Relaxed point defects in CuAlSTe (I212121)

Each is one defect in a periodic cell, named by the atoms that it adds and removes. Nearby atoms may have rearranged, and its site needn't be the most stable one. Unless it was free, the lattice is the bulk crystal's, which may come from another functional.

Te in place of one Cu atom (Al12Cu11S12Te13, charge +2, atomic moments summing to 0.7 μB), loosely relaxed in r2SCAN:
48
Lattice="8.5331 2.838 5.6007 8.5331 -2.838 -5.6007 0 11.3519 0" pbc="T T T"
Cu 8.531 7.035 -3.969
Cu 8.495 1.361 -3.917
S 6.58 0.301 -2.985
S 10.314 8.238 -2.893
S 12.72 0.002 -2.755
S 9.994 2.816 -2.804
S 7.038 5.666 -2.789
S 4.303 8.496 -2.783
Te 8.439 10.05 -2.404
Cu 14.271 4.199 -1.673
Cu 8.555 4.277 -1.678
Cu 2.834 9.942 -1.658
Cu 14.239 9.951 -1.655
Al 11.323 1.404 -1.564
Cu 2.841 4.412 -1.615
Al 5.67 7.068 -1.612
Al 11.571 6.957 -1.473
Al 5.508 1.626 -1.446
Te 12.718 2.934 -0.059
Te 7.111 8.601 -0.071
Te 7.148 2.942 0.023
Te 9.984 5.574 0.001
Te 15.622 5.574 0.019
Te 1.439 8.557 -0.008
Te 12.847 8.599 0.036
Te 4.296 11.249 -0.014
Te 15.651 11.298 0.007
Te 1.472 2.907 0.088
Te 4.336 5.604 0.069
Te 10.042 11.284 0.165
Al 14.048 1.387 1.469
Al 8.587 7.075 1.54
Al 2.971 1.365 1.59
Al 8.514 1.437 1.622
Al 2.836 7.073 1.586
Al 14.219 7.092 1.604
Cu 5.725 4.217 1.734
Cu 11.362 4.238 1.707
Cu 5.739 9.925 1.677
Cu 11.396 9.812 1.779
S 9.869 2.842 2.844
S 7.233 5.687 2.788
S 12.747 5.779 2.824
S 4.293 8.437 2.779
S 9.816 8.499 2.843
S 7.175 11.355 2.828
Al 8.554 4.283 4.045
Al 8.495 9.938 4.074

Te in place of one Al atom (Al11Cu12S12Te13, charge +1), relaxed in r2SCAN:
48
Lattice="8.5331 2.838 5.6007 8.5331 -2.838 -5.6007 0 11.3519 0" pbc="T T T"
Cu 8.547 1.394 -3.919
Cu 8.563 7.108 -3.882
S 4.436 2.731 -2.875
S 7.076 -0.032 -2.773
S 12.599 0.102 -2.825
S 9.996 2.85 -2.798
S 6.998 5.722 -2.793
S 12.738 5.676 -2.83
S 4.346 8.521 -2.781
S 10.056 8.498 -2.759
Cu 14.206 4.238 -1.675
Cu 8.504 4.302 -1.74
Cu 2.832 9.948 -1.662
Al 5.736 1.382 -1.557
Cu 3.062 4.016 -1.605
Al 11.415 7.072 -1.553
Cu 8.585 9.924 -1.626
Cu 14.059 10.236 -1.607
Al 11.291 1.438 -1.518
Al 5.686 7.134 -1.517
Te 7.072 2.99 -0.061
Te 10 5.514 -0.067
Te 1.441 2.887 0.014
Te 12.807 2.883 0
Te 15.608 5.518 0.043
Te 4.27 5.608 0.009
Te 1.425 8.649 0.031
Te 12.831 8.605 -0.023
Te 4.257 11.271 -0.001
Te 15.665 11.303 0.046
Te 7.166 8.583 0.065
Te 9.925 11.283 0.116
Al 8.433 1.526 1.543
Al 8.627 6.987 1.523
Al 2.831 1.404 1.586
Al 14.232 1.419 1.593
Al 2.846 7.076 1.579
Al 14.218 7.135 1.585
Cu 11.372 4.192 1.665
Cu 5.695 4.278 1.698
Cu 11.389 9.854 1.699
Cu 5.75 10.003 1.675
S 10.232 8.119 2.723
S 6.842 11.752 2.738
S 9.844 2.844 2.806
S 7.215 5.677 2.802
Te 8.5 9.864 3.641
Al 8.531 4.264 4.048

Cu in place of one S atom (Al12Cu13S11Te12, charge +1), loosely relaxed in r2SCAN:
48
Lattice="8.5331 2.838 5.6007 8.5331 -2.838 -5.6007 0 11.3519 0" pbc="T T T"
Cu 8.277 6.763 -4.08
Cu 8.564 1.454 -3.96
S 6.935 0.114 -2.857
S 12.775 -0.005 -2.781
S 4.273 2.837 -2.805
S 10.059 2.837 -2.806
S 6.935 5.56 -2.758
S 4.319 8.513 -2.808
Cu 9.662 8.51 -2.809
Cu 8.562 4.22 -1.652
Cu 2.833 4.286 -1.656
Cu 14.273 4.261 -1.7
Al 11.381 7.148 -1.7
Cu 2.886 9.982 -1.663
Al 11.417 1.423 -1.594
Al 5.638 7.07 -1.587
Cu 14.316 9.957 -1.645
Al 5.62 1.475 -1.526
Cu 8.286 10.261 -1.541
Te 10 5.616 -0.073
Te 7.171 8.542 -0.097
Te 12.816 8.596 -0.064
Te 7.133 2.909 0.005
Te 12.817 2.928 -0.038
Te 4.288 5.581 0.028
Te 15.663 5.602 -0.014
Te 1.478 8.593 0.007
Te 10.011 11.271 -0.018
Te 1.468 2.897 0.059
Te 4.282 11.274 0.054
Te 15.704 11.322 0.081
Al 14.151 7.037 1.515
Al 8.593 7.074 1.538
Al 8.557 1.415 1.551
Al 14.173 1.441 1.574
Cu 11.367 4.228 1.645
Al 2.885 7.087 1.583
Cu 5.783 9.908 1.632
Al 2.845 1.366 1.687
Cu 5.742 4.248 1.691
Cu 11.418 9.884 1.651
S 9.889 2.838 2.797
S 7.244 5.676 2.794
S 4.244 8.516 2.769
S 9.889 8.512 2.791
S 7.239 11.35 2.796
Al 8.593 4.279 4.049
Al 8.558 9.934 4.04

Cu in place of one S atom (Al12Cu13S11Te12, charge -1), relaxed in r2SCAN:
48
Lattice="8.5331 2.838 5.6007 8.5331 -2.838 -5.6007 0 11.3519 0" pbc="T T T"
Cu 8.559 1.391 -3.937
Al 11.075 -1.175 -3.775
Cu 9.001 6.3 -3.346
Cu 9.628 8.509 -2.853
S 6.883 0.107 -2.79
S 10.062 2.836 -2.806
S 6.878 5.563 -2.816
S 4.3 8.513 -2.804
S 12.78 0.077 -2.74
Cu 9.018 -0.64 -2.285
Cu 2.867 4.424 -1.799
Al 11.056 6.865 -1.849
Cu 8.558 4.281 -1.674
Cu 14.248 4.263 -1.678
Al 5.693 7.125 -1.588
Cu 2.93 10.008 -1.599
Al 5.537 1.444 -1.479
Al 11.409 1.443 -1.543
Cu 14.323 9.967 -1.503
Te 12.661 8.476 -0.206
Te 7.305 8.631 -0.239
Te 1.465 3.071 -0.14
Te 1.444 8.519 -0.055
Te 7.107 2.905 -0.014
Te 12.849 2.901 0.022
Te 4.318 5.608 -0.03
Te 15.639 5.611 0.007
Te 9.976 11.334 0.036
Te 9.992 5.451 0.123
Te 15.85 11.23 0.246
Te 4.131 11.388 0.193
Al 2.878 7.068 1.533
Al 8.506 7.065 1.482
Al 14.066 7.069 1.468
Cu 5.782 9.892 1.505
Al 8.502 1.427 1.594
Al 14.227 1.388 1.583
Cu 11.467 9.856 1.587
Cu 5.719 4.254 1.672
Cu 11.395 4.094 1.784
S 4.237 8.439 2.737
S 9.809 8.553 2.692
S 7.183 5.675 2.798
S 12.796 5.674 2.794
S 7.153 11.352 2.796
S 9.806 2.799 2.894
Al 8.501 9.919 3.992
Al 8.509 4.285 4.112

Cu in place of one S atom (Al12Cu13S11Te12, charge -3), loosely relaxed in r2SCAN:
48
Lattice="8.5331 2.838 5.6007 8.5331 -2.838 -5.6007 0 11.3519 0" pbc="T T T"
Cu 8.634 1.36 -4.028
Al 11.038 -1.334 -3.696
Cu 8.01 6.966 -3.536
S 6.88 0.113 -2.853
S 10.133 2.784 -2.871
S 12.784 5.53 -2.771
Cu 9.635 8.401 -2.767
S 4.447 8.518 -2.771
S 6.912 5.152 -2.744
Cu 8.938 -0.73 -2.415
Al 11.266 7.065 -1.84
Al 6.293 7.3 -1.837
Cu 14.308 4.129 -1.702
Cu 2.974 4.398 -1.717
Cu 14.181 9.957 -1.652
Al 11.425 1.368 -1.605
Cu 8.66 4.085 -1.638
Al 5.544 1.386 -1.486
Cu 2.934 9.856 -1.513
Te 1.545 2.963 -0.169
Te 4.477 5.792 -0.187
Te 15.692 5.525 -0.07
Te 12.788 8.453 -0.063
Te 15.68 11.285 -0.063
Te 7.128 2.816 0.012
Te 12.805 2.877 -0.021
Te 9.991 5.555 0.011
Te 9.981 11.251 -0.027
Te 7.236 8.746 0.105
Te 1.345 8.621 0.155
Te 4.146 11.358 0.205
Al 14.247 1.386 1.531
Al 14.103 6.874 1.489
Al 2.959 7.055 1.479
Al 8.585 7.127 1.519
Al 8.559 1.344 1.595
Cu 5.676 4.314 1.55
Cu 11.529 9.939 1.628
Cu 11.297 4.115 1.668
Cu 5.633 9.878 1.714
S 4.24 2.883 2.743
S 7.266 5.64 2.712
S 12.751 5.554 2.782
S 9.93 8.571 2.762
S 9.888 2.726 2.862
S 7.229 11.334 2.863
Al 8.582 4.271 3.998
Al 8.611 9.948 4.068

Cu in place of one S atom (Al12Cu13S11Te12, charge -2, atomic moments summing to 0.5 μB), relaxed in r2SCAN:
48
Lattice="8.5331 2.838 5.6007 8.5331 -2.838 -5.6007 0 11.3519 0" pbc="T T T"
Cu 8.611 1.382 -3.978
Al 11.08 -1.162 -3.762
Cu 9.131 6.187 -3.287
S 12.843 0.029 -2.762
S 6.905 0.082 -2.815
S 4.304 2.836 -2.809
S 10.029 2.84 -2.806
S 6.899 5.59 -2.797
S 4.32 8.514 -2.804
Cu 9.642 8.513 -2.829
Cu 9.141 -0.513 -2.327
Al 11.071 6.847 -1.856
Cu 2.909 4.434 -1.785
Cu 2.945 10.036 -1.653
Al 11.272 1.26 -1.65
Cu 14.216 4.227 -1.63
Cu 8.61 4.295 -1.632
Al 5.675 7.11 -1.56
Al 5.573 1.423 -1.503
Cu 14.314 9.969 -1.495
Te 1.49 3.043 -0.185
Te 12.671 8.475 -0.168
Te 7.302 8.613 -0.23
Te 1.402 8.595 -0.145
Te 12.755 2.806 -0.049
Te 7.102 2.911 -0.028
Te 15.634 5.597 0.012
Te 4.224 5.699 0.037
Te 9.934 11.264 0.137
Te 10.025 5.476 0.172
Te 15.838 11.256 0.227
Te 4.141 11.393 0.157
Al 8.492 7.056 1.502
Al 14.104 7.089 1.487
Cu 5.773 9.892 1.487
Al 8.478 1.427 1.611
Al 14.208 1.404 1.552
Cu 5.689 4.284 1.618
Al 2.743 7.246 1.634
Cu 11.48 9.829 1.647
Cu 11.442 4.077 1.768
S 9.792 8.528 2.719
S 7.153 5.674 2.796
S 4.301 8.485 2.753
S 7.117 11.351 2.794
S 9.793 2.82 2.868
Al 8.478 9.921 3.976
Al 8.495 4.293 4.087

Cu in place of one Te atom (Al12Cu13S12Te11, charge +1), relaxed in r2SCAN:
48
Lattice="8.5331 2.838 5.6007 8.5331 -2.838 -5.6007 0 11.3519 0" pbc="T T T"
Cu 8.494 7.109 -3.97
Cu 8.486 1.454 -3.73
S 9.967 8.593 -2.872
S 7.002 -0.023 -2.766
S 12.637 0 -2.845
S 4.338 2.823 -2.826
S 10.041 2.8 -2.794
S 7.006 5.657 -2.838
S 12.69 5.676 -2.83
S 4.318 8.492 -2.827
Cu 2.794 4.244 -1.8
Cu 8.528 4.246 -1.695
Cu 14.206 4.241 -1.726
Al 11.361 7.178 -1.655
Cu 2.852 9.972 -1.698
Cu 14.255 10.026 -1.716
Al 5.606 7.022 -1.606
Cu 8.497 9.878 -1.621
Al 5.674 1.433 -1.529
Al 11.369 1.374 -1.523
Te 9.958 5.652 -0.083
Te 12.883 8.577 -0.07
Te 4.147 0.037 0.011
Te 15.707 0.034 -0.05
Te 7.125 2.923 0.018
Te 12.785 2.917 -0.016
Cu 1.333 3.283 0.02
Te 4.167 5.475 -0.001
Te 15.729 5.474 -0.028
Te 1.414 8.591 -0.027
Te 6.969 8.568 -0.016
Te 9.925 11.248 0.04
Al 2.599 1.635 1.405
Al 14.256 7.039 1.518
Al 2.818 7.09 1.54
Al 8.477 7.085 1.487
Al 14.201 1.407 1.551
Al 8.555 1.46 1.617
Cu 11.35 4.286 1.62
Cu 11.41 9.85 1.612
Cu 5.6 10.001 1.638
Cu 5.686 4.245 1.716
S 9.893 2.927 2.832
S 7.227 5.68 2.8
S 9.849 8.468 2.756
S 7.189 11.345 2.786
Al 8.539 9.926 4.017
Al 8.726 4.473 4.153

Cu in place of one Te atom (Al12Cu13S12Te11, charge -1), relaxed in r2SCAN:
48
Lattice="8.5331 2.838 5.6007 8.5331 -2.838 -5.6007 0 11.3519 0" pbc="T T T"
Cu 8.511 7.159 -3.966
Al 10.981 -1.002 -3.87
Cu 9.141 0.703 -3.399
S 4.414 2.846 -2.828
S 7.041 5.685 -2.821
S 12.738 5.651 -2.808
S 4.341 8.506 -2.839
S 6.969 -0.006 -2.72
S 12.766 0.022 -2.699
S 10.065 2.859 -2.717
S 10.03 8.492 -2.742
Cu 8.536 4.289 -1.634
Cu 14.297 4.282 -1.632
Al 5.558 6.983 -1.585
Al 11.45 7.129 -1.586
Cu 8.526 9.928 -1.638
Cu 2.911 9.963 -1.633
Cu 14.418 10.077 -1.589
Al 5.62 1.412 -1.495
Al 11.436 1.448 -1.52
Te 15.888 0.214 -0.06
Te 4.001 5.417 -0.122
Te 6.916 8.609 -0.051
Te 7.108 2.91 0.014
Cu 1.36 3.136 0.009
Te 9.951 5.689 -0.004
Te 1.423 8.596 0
Te 12.998 8.551 -0.033
Te 9.965 11.272 0.006
Te 4.009 0.194 0.103
Te 12.81 2.971 0.06
Te 15.925 5.393 0.059
Al 14.392 6.977 1.519
Al 8.408 7.159 1.494
Al 8.525 1.408 1.59
Al 14.265 1.415 1.551
Cu 5.57 4.283 1.597
Al 2.848 7.054 1.552
Cu 11.467 9.878 1.573
Cu 5.53 10.061 1.6
Cu 11.296 4.337 1.71
S 7.121 5.696 2.677
S 9.837 8.53 2.664
S 9.888 2.793 2.787
S 7.187 11.321 2.803
Cu 10.727 6.376 3.429
Al 8.908 4.665 3.849
Al 8.557 9.89 4.025

Cu in place of one Te atom (Al12Cu13S12Te11, charge -3), loosely relaxed in r2SCAN:
48
Lattice="8.5331 2.838 5.6007 8.5331 -2.838 -5.6007 0 11.3519 0" pbc="T T T"
Cu 8.523 7.161 -3.941
Al 10.983 -0.958 -3.799
Cu 9.271 0.633 -3.251
S 4.361 2.836 -2.857
S 10.047 2.955 -2.825
S 7.001 5.707 -2.847
S 4.402 8.545 -2.761
S 6.97 0.004 -2.736
S 12.849 -0.028 -2.712
S 10.047 8.496 -2.736
Al 11.237 1.265 -1.712
Cu 8.487 4.293 -1.732
Cu 14.191 4.256 -1.618
Al 11.441 7.109 -1.627
Cu 2.909 9.999 -1.618
Cu 8.592 9.998 -1.597
Al 5.603 1.403 -1.535
Al 5.637 7.034 -1.509
Cu 14.422 10.073 -1.532
Te 4.036 5.458 -0.135
Te 9.969 5.63 -0.122
Te 15.889 0.212 -0.025
Te 12.711 2.841 -0.036
Te 7.11 2.909 -0.029
Cu 1.405 3.1 0.026
Te 15.827 5.447 0.01
Te 7.113 8.505 0.038
Te 1.417 8.63 -0.014
Te 12.916 8.568 -0.018
Te 4.062 0.176 0.108
Te 9.967 11.271 0.152
Al 14.246 1.442 1.531
Al 14.324 6.997 1.511
Al 2.877 7.105 1.516
Cu 5.631 10.02 1.51
Al 8.497 1.439 1.631
Cu 5.573 4.269 1.572
Cu 11.283 4.279 1.634
Al 8.639 6.947 1.719
Cu 11.514 9.963 1.692
S 7.011 5.663 2.709
S 4.241 8.519 2.745
S 9.877 8.648 2.714
S 9.851 2.818 2.819
S 7.14 11.363 2.822
Cu 10.581 6.366 3.316
Al 8.888 4.749 3.816
Al 8.532 9.946 4.016

Cu in place of one Te atom (Al12Cu13S12Te11, charge -2, atomic moments summing to 0.4 μB), loosely relaxed in r2SCAN:
48
Lattice="8.5331 2.838 5.6007 8.5331 -2.838 -5.6007 0 11.3519 0" pbc="T T T"
Cu 8.518 7.165 -3.96
Al 10.963 -0.969 -3.833
Cu 9.197 0.668 -3.326
S 4.395 2.853 -2.84
S 10.06 2.89 -2.754
S 7.028 5.697 -2.835
S 4.367 8.516 -2.81
S 6.963 0.003 -2.727
S 12.799 0.006 -2.702
S 10.038 8.492 -2.741
Cu 8.505 4.278 -1.67
Al 11.37 1.387 -1.585
Cu 14.251 4.267 -1.622
Al 5.591 7.003 -1.555
Al 11.444 7.111 -1.617
Cu 2.913 9.966 -1.622
Cu 8.556 9.963 -1.631
Cu 14.424 10.079 -1.562
Al 5.606 1.41 -1.513
Te 15.898 0.221 -0.052
Te 4.014 5.433 -0.13
Te 9.958 5.658 -0.064
Te 7.103 2.905 0.008
Te 12.76 2.924 0.036
Cu 1.377 3.144 0.017
Te 15.89 5.411 0.04
Te 1.421 8.6 -0.002
Te 7.007 8.565 -0.018
Te 12.957 8.553 -0.035
Te 4.023 0.19 0.108
Te 9.967 11.268 0.058
Al 14.262 1.423 1.544
Al 14.369 6.988 1.513
Al 2.863 7.069 1.539
Al 8.513 1.412 1.611
Cu 5.571 4.291 1.594
Al 8.504 7.076 1.572
Cu 11.481 9.905 1.615
Cu 5.568 10.045 1.56
Cu 11.263 4.333 1.699
S 7.079 5.688 2.692
S 9.854 8.571 2.686
S 9.871 2.784 2.809
S 4.228 8.493 2.769
S 7.163 11.332 2.809
Cu 10.671 6.369 3.372
Al 8.929 4.715 3.817
Al 8.546 9.912 4.021

Cu in place of one Al atom (Al11Cu13S12Te12, charge -2), loosely relaxed in r2SCAN:
48
Lattice="8.5331 2.838 5.6007 8.5331 -2.838 -5.6007 0 11.3519 0" pbc="T T T"
Cu 8.491 1.434 -3.926
Cu 8.595 7.047 -3.927
S 7.011 -0.026 -2.772
S 12.69 0.03 -2.804
S 4.338 2.815 -2.802
S 10.054 2.844 -2.805
S 6.988 5.678 -2.816
S 12.743 5.67 -2.79
S 4.341 8.504 -2.785
S 10.06 8.524 -2.78
Cu 2.841 4.248 -1.708
Cu 8.54 4.29 -1.715
Cu 14.238 9.98 -1.728
Al 5.681 1.423 -1.563
Cu 14.276 4.303 -1.604
Al 11.415 7.095 -1.566
Cu 2.809 9.917 -1.614
Cu 8.543 9.93 -1.632
Al 11.349 1.43 -1.548
Al 5.681 7.078 -1.549
Te 1.416 2.918 0.015
Te 7.128 2.93 -0.035
Te 12.813 2.902 0.003
Te 4.251 5.592 0.014
Te 9.96 5.6 -0.028
Te 15.717 5.65 -0.006
Te 1.381 8.538 -0.016
Te 7.121 8.559 0.019
Te 12.839 8.592 -0.022
Te 4.262 11.279 -0.005
Te 9.96 11.281 0.034
Te 15.656 11.264 0.024
Al 14.246 7.027 1.517
Al 2.821 7.161 1.534
Al 2.843 1.422 1.564
Al 8.454 1.387 1.593
Al 14.217 1.398 1.582
Al 8.614 7.122 1.603
Cu 11.361 4.23 1.664
Cu 5.719 4.263 1.663
Cu 11.401 9.87 1.678
Cu 5.712 9.955 1.679
S 9.832 2.829 2.799
S 7.22 5.685 2.807
S 9.917 8.481 2.793
S 7.142 11.394 2.783
Cu 8.543 9.946 3.911
Al 8.528 4.256 4.051

Cu in place of one Al atom (Al11Cu13S12Te12, charge -1, atomic moments summing to 0.8 μB), loosely relaxed in r2SCAN:
48
Lattice="8.5331 2.838 5.6007 8.5331 -2.838 -5.6007 0 11.3519 0" pbc="T T T"
Cu 8.504 1.417 -3.931
Cu 8.577 7.065 -3.921
S 7.028 -0.019 -2.774
S 12.7 0.026 -2.81
S 4.353 2.811 -2.818
S 10.047 2.838 -2.796
S 7.002 5.692 -2.801
S 12.742 5.677 -2.8
S 4.331 8.515 -2.787
S 10.053 8.515 -2.775
Cu 2.855 4.238 -1.713
Cu 8.527 4.276 -1.7
Cu 14.234 9.973 -1.72
Al 5.671 1.403 -1.567
Al 11.379 1.44 -1.558
Cu 14.297 4.325 -1.603
Al 11.406 7.088 -1.558
Cu 2.76 9.888 -1.616
Cu 8.564 9.948 -1.623
Al 5.681 7.1 -1.547
Te 1.436 2.91 0.009
Te 7.103 2.912 -0.035
Te 12.837 2.934 0.008
Te 4.259 5.601 0.004
Te 9.957 5.586 -0.023
Te 15.759 5.674 0.006
Te 1.327 8.508 0.006
Te 7.127 8.577 0.013
Te 12.834 8.587 -0.02
Te 4.223 11.249 -0.009
Te 9.989 11.301 0.036
Te 15.645 11.268 0.019
Al 14.243 7.071 1.541
Al 2.837 1.417 1.576
Al 8.457 1.39 1.575
Al 14.23 1.405 1.58
Al 2.834 7.125 1.551
Al 8.605 7.116 1.583
Cu 11.355 4.227 1.674
Cu 5.715 4.271 1.661
Cu 11.39 9.867 1.678
Cu 5.708 9.962 1.665
S 9.832 2.823 2.798
S 7.217 5.691 2.805
S 9.92 8.464 2.788
S 7.139 11.395 2.776
Cu 8.543 9.938 3.893
Al 8.528 4.26 4.051

Al in place of one S atom (Al13Cu12S11Te12, charge +1), relaxed in r2SCAN:
48
Lattice="8.5331 2.838 5.6007 8.5331 -2.838 -5.6007 0 11.3519 0" pbc="T T T"
Cu 8.413 6.654 -4.028
Cu 8.553 1.411 -3.933
S 6.903 0.127 -2.821
S 12.81 0.077 -2.752
S 10.078 2.821 -2.819
S 6.919 5.511 -2.8
Al 9.598 8.438 -2.803
S 4.327 8.498 -2.82
Cu 2.887 4.4 -1.779
Cu 8.561 4.213 -1.681
Cu 14.327 4.235 -1.714
Al 11.327 6.802 -1.668
Cu 8.548 10.359 -1.744
Al 11.446 1.475 -1.552
Al 5.688 7.078 -1.634
Cu 14.313 9.945 -1.621
Cu 2.955 9.988 -1.637
Al 5.561 1.458 -1.495
Te 7.3 8.597 -0.251
Te 12.752 8.504 -0.167
Te 1.463 3.071 -0.105
Te 1.516 8.516 -0.066
Te 7.127 2.873 -0.014
Te 12.893 2.926 -0.01
Te 4.367 5.571 -0.032
Te 15.666 5.598 -0.015
Te 10.055 11.324 0.03
Te 10.01 5.407 0.067
Te 4.188 11.333 0.159
Te 15.779 11.274 0.154
Al 2.911 7.013 1.52
Al 8.609 7.048 1.481
Al 14.111 7.012 1.48
Al 8.541 1.412 1.572
Al 14.204 1.419 1.598
Cu 11.489 9.847 1.602
Cu 5.795 9.897 1.562
Al 2.717 1.677 1.673
Cu 5.777 4.24 1.67
Cu 11.425 4.088 1.755
S 4.304 8.399 2.707
S 9.868 8.54 2.694
S 7.254 5.664 2.763
S 12.796 5.662 2.792
S 7.211 11.332 2.782
S 9.868 2.778 2.865
Al 8.542 9.9 3.994
Al 8.607 4.288 4.05

Al in place of one S atom (Al13Cu12S11Te12, charge +3), relaxed in r2SCAN:
48
Lattice="8.5331 2.838 5.6007 8.5331 -2.838 -5.6007 0 11.3519 0" pbc="T T T"
Cu 8.27 6.754 -4.101
Cu 8.562 1.458 -3.969
S 6.957 0.105 -2.889
S 10.069 2.82 -2.823
S 6.965 5.539 -2.755
S 4.312 8.496 -2.822
Al 9.537 8.506 -2.803
Cu 8.562 4.183 -1.676
Cu 14.312 4.226 -1.704
Cu 2.854 4.316 -1.709
Cu 14.342 9.911 -1.661
Cu 2.892 9.97 -1.678
Al 11.434 1.42 -1.612
Al 5.633 1.466 -1.557
Al 11.512 6.923 -1.57
Al 5.633 7.048 -1.617
Cu 8.26 10.261 -1.528
Te 12.835 2.921 -0.057
Te 7.18 8.515 -0.111
Te 12.833 8.575 -0.079
Te 7.14 2.881 -0.018
Te 1.459 2.959 0.001
Te 9.99 5.519 -0.04
Te 4.297 5.557 0.011
Te 15.67 5.596 -0.028
Te 1.498 8.596 0.005
Te 10.035 11.238 -0.047
Te 4.298 11.255 0.038
Te 15.715 11.322 0.073
Al 8.574 1.391 1.521
Al 2.975 1.556 1.534
Al 14.173 7.017 1.514
Al 14.163 1.431 1.572
Al 2.895 7.06 1.562
Al 8.62 7.053 1.551
Cu 5.802 9.923 1.633
Cu 11.429 9.862 1.635
Cu 11.394 4.165 1.662
Cu 5.784 4.255 1.653
S 4.32 8.449 2.738
S 9.905 2.805 2.786
S 4.327 2.868 2.82
S 7.254 5.657 2.777
S 12.8 5.661 2.777
S 9.904 8.517 2.769
S 7.26 11.337 2.78
Al 8.62 4.265 4.009
Al 8.574 9.929 4.038

Al in place of one S atom (Al13Cu12S11Te12, charge -1), relaxed in r2SCAN:
48
Lattice="8.5331 2.838 5.6007 8.5331 -2.838 -5.6007 0 11.3519 0" pbc="T T T"
Cu 8.601 1.414 -3.986
Cu 8.246 6.975 -3.875
S 6.928 0.128 -2.881
S 10.061 2.838 -2.807
S 4.341 8.512 -2.806
Al 9.744 8.516 -2.808
S 6.93 5.544 -2.732
Cu 2.815 4.346 -1.747
Al 11.418 6.977 -1.711
Cu 8.246 10.05 -1.737
Cu 14.218 9.955 -1.707
Al 11.415 1.424 -1.591
Al 5.62 1.458 -1.557
Cu 14.326 4.151 -1.635
Cu 8.601 4.263 -1.623
Al 5.684 7.094 -1.575
Cu 2.895 9.922 -1.596
Te 1.488 2.963 -0.072
Te 12.816 8.542 -0.069
Te 9.932 11.222 -0.123
Te 7.136 2.902 -0.013
Te 12.789 2.9 0.016
Te 4.254 5.608 -0.028
Te 15.67 5.606 0.001
Te 7.083 8.569 0.024
Te 15.62 11.292 -0.041
Te 10.023 5.553 0.062
Te 1.399 8.646 0.111
Te 4.284 11.321 0.055
Al 8.553 1.372 1.522
Al 8.606 7.105 1.541
Al 14.153 7.055 1.541
Al 14.219 1.414 1.562
Cu 5.795 4.36 1.623
Al 2.881 7.088 1.577
Cu 11.429 9.943 1.583
Al 2.888 1.535 1.695
Cu 11.352 4.166 1.735
Cu 5.686 9.909 1.696
S 9.875 2.737 2.836
S 4.316 2.991 2.767
S 7.301 5.675 2.795
S 12.808 5.677 2.793
S 4.315 8.36 2.82
S 9.876 8.615 2.753
S 7.214 11.35 2.795
Al 8.607 4.246 4.049
Al 8.554 9.978 4.068

Al in place of one S atom (Al13Cu12S11Te12, charge -3), loosely relaxed in r2SCAN:
48
Lattice="8.5331 2.838 5.6007 8.5331 -2.838 -5.6007 0 11.3519 0" pbc="T T T"
Cu 8.631 1.466 -4.026
Cu 8.27 6.968 -3.932
S 7.018 0.141 -2.905
S 4.34 2.835 -2.807
S 10.084 2.838 -2.806
S 4.397 8.513 -2.806
Al 9.659 8.51 -2.808
S 7.016 5.531 -2.708
S 12.772 5.573 -2.723
Cu 2.873 4.317 -1.757
Al 11.338 7.118 -1.666
Cu 14.126 9.941 -1.718
Cu 8.278 10.059 -1.683
Al 5.692 1.438 -1.579
Al 11.39 1.363 -1.595
Cu 8.628 4.21 -1.584
Cu 14.286 4.186 -1.614
Al 5.757 7.098 -1.584
Cu 2.863 9.912 -1.645
Te 1.502 2.979 -0.096
Te 9.913 11.191 -0.068
Te 15.598 11.273 -0.094
Te 7.171 2.855 0.036
Te 12.79 2.867 0.02
Te 4.257 5.643 -0.032
Te 15.708 5.658 -0.049
Te 12.828 8.554 0.028
Te 4.295 11.311 -0.041
Te 10.034 5.536 0.082
Te 7.066 8.591 0.077
Te 1.381 8.676 0.061
Al 8.575 7.059 1.53
Al 8.618 1.322 1.637
Al 2.802 1.393 1.65
Al 14.29 1.413 1.572
Cu 5.75 4.325 1.605
Al 2.859 7.149 1.583
Al 14.223 7.072 1.566
Cu 11.397 9.952 1.635
Cu 11.402 4.195 1.743
Cu 5.597 9.924 1.704
S 4.235 2.938 2.708
S 9.876 8.522 2.731
S 7.233 5.675 2.795
S 7.124 11.352 2.795
S 9.874 2.826 2.857
Al 8.623 10.03 3.951
Al 8.577 4.293 4.059

Al in place of one S atom (Al13Cu12S11Te12, charge -2, atomic moments summing to 0.4 μB), loosely relaxed in r2SCAN:
48
Lattice="8.5331 2.838 5.6007 8.5331 -2.838 -5.6007 0 11.3519 0" pbc="T T T"
Cu 8.617 1.433 -4.003
Cu 8.271 6.964 -3.913
S 6.973 0.132 -2.888
S 4.3 2.837 -2.807
S 10.072 2.839 -2.806
S 4.378 8.513 -2.806
Al 9.688 8.516 -2.806
S 6.973 5.542 -2.726
S 12.802 5.552 -2.75
Cu 2.832 4.337 -1.754
Al 11.364 7.062 -1.698
Cu 14.183 9.944 -1.719
Cu 8.268 10.063 -1.698
Al 5.649 1.445 -1.57
Al 11.403 1.394 -1.59
Cu 8.613 4.242 -1.608
Cu 14.303 4.162 -1.635
Al 5.731 7.1 -1.577
Cu 2.894 9.914 -1.61
Te 1.496 2.967 -0.087
Te 9.922 11.227 -0.076
Te 15.605 11.276 -0.068
Te 7.139 2.895 0.004
Te 12.793 2.881 0.019
Te 4.262 5.625 -0.035
Te 15.674 5.615 -0.017
Te 12.827 8.543 -0.025
Te 4.294 11.319 0.017
Te 10.03 5.547 0.075
Te 1.389 8.639 0.065
Te 7.068 8.59 0.055
Al 8.587 7.089 1.525
Al 8.578 1.378 1.561
Al 14.264 1.411 1.564
Cu 5.771 4.349 1.623
Al 2.872 7.117 1.575
Al 14.184 7.065 1.558
Cu 11.427 9.952 1.6
Al 2.833 1.451 1.685
Cu 11.369 4.174 1.737
Cu 5.649 9.919 1.711
S 4.271 2.959 2.738
S 9.876 8.578 2.731
S 7.275 5.675 2.794
S 7.2 11.351 2.794
S 9.879 2.773 2.856
Al 8.577 9.973 4.028
Al 8.589 4.261 4.06
